Relaxed structures: Si0.46875Ge0.53125/Si0.90625Ge0.09375 on Si(001)

Each layer is strained to the substrate's lattice, and an alloy is one quasirandom cell.

A superlattice of the two layers (Ge31Si65), relaxed in r2SCAN:
96
Lattice="7.682 0 0 0 7.682 0 0 0 33.2549" pbc="T T T"
Ge 3.872 0.003 0.683
Ge 7.648 0.002 0.707
Ge 0.018 3.841 0.709
Ge 3.822 3.84 0.684
Si 5.751 0.022 2.136
Si 1.929 3.844 2.112
Ge 5.752 3.819 2.145
Ge 1.927 7.678 2.119
Si 5.735 1.891 3.534
Ge 1.947 1.952 3.532
Ge 1.948 5.729 3.544
Ge 5.735 5.794 3.546
Si 3.865 1.919 4.934
Ge 7.656 1.919 4.941
Ge 0 5.761 4.983
Si 3.841 5.761 4.973
Si 3.818 0.012 6.303
Si 3.873 3.828 6.302
Si 0.025 0.013 6.359
Si 7.651 3.827 6.358
Si 1.937 0.031 7.703
Ge 5.747 0.026 7.708
Ge 1.936 3.81 7.702
Si 5.745 3.813 7.707
Si 1.95 1.893 9.111
Si 5.732 1.948 9.11
Ge 5.731 5.73 9.11
Ge 1.951 5.793 9.111
Ge 0 1.921 10.482
Si 3.841 1.921 10.484
Si 3.845 5.762 10.532
Ge 7.678 5.762 10.537
Ge 3.877 0.013 11.907
Ge 3.813 3.829 11.907
Ge 7.644 0.016 11.97
Ge 0.028 3.826 11.969
Ge 1.938 0.005 13.351
Si 5.74 0.032 13.381
Si 1.94 3.834 13.359
Ge 5.742 3.81 13.373
Ge 1.956 1.945 14.783
Si 5.727 1.899 14.782
Ge 1.957 5.735 14.773
Ge 5.725 5.787 14.772
Si 3.867 1.92 16.196
Ge 7.655 1.92 16.182
Si 3.843 5.76 16.212
Ge 7.681 5.76 16.2
Si 3.843 0.003 17.556
Si 7.681 0.005 17.59
Si 3.853 3.836 17.559
Si 7.671 3.835 17.593
Si 1.929 0.007 18.919
Si 5.754 -0.001 18.933
Si 1.929 3.833 18.919
Si 5.754 3.84 18.943
Si 1.925 1.916 20.283
Si 5.758 1.918 20.294
Si 1.925 5.765 20.266
Si 5.758 5.763 20.294
Si 0.005 1.915 21.637
Si 3.837 1.915 21.65
Si 0.012 5.765 21.633
Si 3.83 5.765 21.64
Si 0.007 0 23
Si 0.03 3.84 22.978
Si 3.811 3.844 22.989
Si 3.835 7.677 23.011
Ge 5.766 3.863 24.348
Si 1.916 0.003 24.373
Si 1.916 3.838 24.372
Si 5.766 7.661 24.351
Si 1.92 1.92 25.741
Si 1.897 5.762 25.719
Si 5.786 5.786 25.74
Ge 5.761 1.895 25.764
Si 0.03 1.917 27.13
Si 3.81 1.917 27.133
Si 0.006 5.766 27.107
Ge 3.836 5.766 27.11
Si 3.832 0.02 28.503
Si 0.007 3.846 28.471
Si 3.834 3.822 28.495
Si 0.008 7.679 28.479
Si 5.768 0.005 29.837
Si 1.914 3.845 29.85
Si 5.768 3.838 29.827
Si 1.914 7.679 29.85
Si 1.91 1.918 31.2
Si 5.771 1.928 31.192
Si 1.915 5.766 31.211
Si 5.766 5.756 31.185
Si 3.843 1.922 32.533
Si 3.85 5.762 32.54
Si 7.679 1.922 32.558
Si 7.672 5.761 32.557
